Relaxed surfaces of AgFeF5 (C2/c)

Miller indices refer to the conventional cell with roughly a = 7.4 Å, b = 7.9 Å, c = 7.8 Å, beta = 114.6°. A slab's termination, or an adsorbate's site, needn't be the most stable one. Unless it was free, the lattice is the bulk crystal's, which may come from another functional.

A (001) slab (8 Ag, 40 F and 8 Fe atoms), relaxed in r2SCAN+U:
56
Lattice="7.3216 0 0 0 7.8293 0 0 0 28.2457" pbc="T T F"
F 1.063 3.713 7.291
F 1.905 0.247 8.139
F 5.605 4.078 8.075
F 3.958 1.819 8.584
F 3.53 6.048 8.659
Fe 0.086 3.935 8.787
Ag 3.676 3.927 8.796
F 0.229 5.848 8.783
Ag 7.316 0.037 8.992
Fe 3.542 0.053 9.037
F 7.106 2.065 9.126
F 5.319 7.66 9.699
F 1.821 3.817 9.783
F 6.586 4.183 10.624
F 2.805 0.259 10.739
F 3.966 3.704 11.473
F 0.26 7.603 11.593
F 5.937 2.013 12.201
F 2.286 5.952 12.242
Ag 2.015 3.898 12.326
Fe 5.71 3.903 12.288
Ag 5.648 7.812 12.435
F 5.383 5.769 12.522
Fe 1.962 7.806 12.5
F 1.728 1.857 12.573
F 0.09 4.102 13.207
F 3.711 0.183 13.29
F 4.864 3.615 14.045
F 1.141 7.528 14.198
F 5.915 0.183 15.04
F 2.294 4.096 14.957
F 0.625 1.846 15.73
Fe 4.043 3.882 15.745
F 4.28 5.762 15.685
Ag 0.358 3.889 15.811
Ag 3.989 7.803 15.919
F 3.716 2.027 15.991
F 0.065 5.919 16.036
Fe 0.295 7.808 15.957
F 5.745 3.671 16.65
F 2.038 7.604 16.772
F 3.201 4.151 17.509
F 6.742 0.255 17.623
F 0.686 3.729 18.544
F 4.183 7.726 18.461
F 6.209 5.957 19.1
Fe 2.462 3.945 19.21
Ag 6.011 3.928 19.253
F 5.787 1.911 19.479
Ag 2.328 7.819 19.451
Fe 5.918 7.825 19.458
F 2.466 2.111 19.591
F 2.052 5.711 19.664
F 4.101 4.132 20.108
F 0.398 0.126 20.173
F 4.939 7.593 20.951

A (001) slab (4 Ag, 20 F and 4 Fe atoms, net moment 0.1 μB), relaxed in r2SCAN+U with the first 12 atoms held:
28
Lattice="5.3597 0 0 -0.3588 5.3476 0 0 0 27.3635" pbc="T T F"
F 0.344 0.055 11.544
F 2.93 0.391 12.237
Fe 1.367 1.462 12.392
Ag 3.868 4.136 12.392
F 5.164 2.533 12.547
F 2.39 2.869 13.241
F 1.002 0.668 14.123
F 3.9 4.483 15.005
F 4.421 1.738 15.699
Fe 0.234 0.25 15.854
Ag 2.735 2.924 15.854
F 1.048 4.11 16.008
F 3.18 3.254 7.366
F 1.015 1.427 8.211
F 1.084 4.078 8.846
Fe 2.393 2.653 8.852
Ag 4.844 5.285 8.954
F 3.609 1.16 9.09
F 3.702 3.837 9.864
F 1.753 2.257 10.693
F 1.546 1.365 16.748
F 4.427 5.154 17.588
F 2.983 2.967 18.614
Fe 3.996 4.438 19.274
Ag 1.438 1.64 19.384
F 0.016 3.247 19.649
F 2.393 5.283 19.71
F 5.269 0.406 20.252

A (10-2) slab (12 Ag, 60 F and 12 Fe atoms), relaxed in r2SCAN+U:
84
Lattice="7.8293 0 0 0 13.2735 0 0 0 24.5084" pbc="T T F"
F 2.005 5.932 7.158
F 5.827 12.579 7.154
F 4.046 4.29 7.378
F 3.799 10.926 7.379
F 7.679 3.818 7.466
F 0.141 10.454 7.464
Ag 7.782 5.931 7.608
F 5.711 6.277 7.587
Ag 0.049 12.566 7.61
F 2.121 12.903 7.58
F 4.186 1.304 7.745
Fe 3.818 6.065 7.72
F 3.639 7.94 7.747
Fe 4.015 12.703 7.719
F 7.639 1.197 8.438
F 0.199 7.836 8.434
F 1.951 2.696 9.012
F 5.879 9.321 9.021
Fe 0.072 2.921 9.17
Fe 7.757 9.557 9.169
Ag 3.994 2.795 9.291
Ag 3.836 9.432 9.291
F 1.795 9.671 9.548
F 6.035 3.022 9.558
F 3.562 5.907 9.574
F 4.264 12.549 9.574
F 0.378 4.753 9.795
F 7.441 11.388 9.796
F 0.3 2.357 11.087
F 7.542 8.992 11.087
F 1.997 12.331 11.15
F 3.786 3.915 11.186
F 5.826 5.692 11.156
F 4.037 10.554 11.184
F 3.675 1.093 11.362
F 4.153 7.729 11.36
Fe 3.954 5.805 11.495
Ag 0.044 5.904 11.477
Fe 3.868 12.443 11.495
Ag 7.779 12.54 11.476
F 2.09 6.005 11.811
F 5.733 12.639 11.816
F 6.011 2.198 12.692
F 1.824 8.833 12.698
Ag 3.965 2.298 13.032
Fe 0.046 2.395 13.014
Ag 3.871 8.934 13.032
Fe 7.79 9.033 13.014
F 0.24 0.471 13.147
F 7.591 7.109 13.148
F 7.707 4.284 13.325
F 0.129 10.923 13.323
F 1.917 2.507 13.359
F 4.202 5.846 13.422
F 5.918 9.146 13.352
F 3.615 12.481 13.421
F 4.303 3.45 14.713
F 3.537 10.085 14.713
F 7.48 2.288 14.935
F 0.353 8.931 14.935
F 2.12 5.166 14.96
F 5.709 11.816 14.95
Ag 0.079 5.406 15.218
Ag 7.75 12.043 15.218
Fe 3.987 5.281 15.339
Fe 3.842 11.917 15.339
F 5.865 5.517 15.487
F 1.963 12.142 15.496
F 4.105 0.367 16.07
F 3.716 7.002 16.074
F 7.558 0.26 16.764
Fe 7.729 2.135 16.79
F 0.275 6.898 16.762
Fe 0.096 8.772 16.788
F 1.793 1.935 16.928
Ag 3.866 2.272 16.899
F 6.033 8.56 16.921
Ag 3.962 8.907 16.9
F 3.773 4.383 17.045
F 4.065 11.02 17.042
F 0.116 3.912 17.129
F 7.698 10.548 17.13
F 5.917 2.259 17.354
F 1.909 8.906 17.35

A (111) slab (6 Ag, 30 F and 6 Fe atoms), relaxed in r2SCAN+U with the first 18 atoms held:
42
Lattice="5.3597 0 0 -1.9076 10.4075 0 0 0 26.85" pbc="T T F"
F -1.713 10.404 11.631
F 1.797 5.115 11.708
F 0.6 2.674 11.771
F 2.703 0.943 12.132
Fe 0.234 4.418 12.536
Ag 1.96 9.622 12.536
F 3.125 7.893 12.939
F -0.132 6.162 13.3
F 4.031 3.721 13.364
F 0.274 8.839 13.44
F 1.257 3.932 14.105
Ag 2.735 2.421 14.314
Fe -0.899 7.625 14.314
F 4.212 0.911 14.523
F 3.287 6.411 15.188
F 1.438 1.122 15.265
F 3.693 9.089 15.329
F 0.436 7.357 15.69
F -0.641 8.163 7.711
F 1.894 9.119 7.828
Ag -1.651 9.749 8.555
F 1.625 6.358 8.656
Fe 0.832 7.948 8.946
F -0.099 1.171 9.383
F 0.126 10.015 9.629
F 2.395 2.332 9.753
F -0.532 7.491 10.211
F 2.07 8.204 10.428
Fe 1.366 1.267 10.722
Ag 3.182 6.36 10.768
F -0.823 4.827 11.02
Fe 5.202 0.408 16.048
Ag 1.687 5.795 16.284
F 4.865 2.415 16.483
F 3.623 0.136 17.11
F 3.008 4.28 17.064
F 0.12 5.288 17.602
F 0.776 0.108 17.688
Fe 4.657 3.642 17.867
Ag 2.282 1.464 18.139
F 0.851 2.96 18.707
F 3.638 2.762 19.151
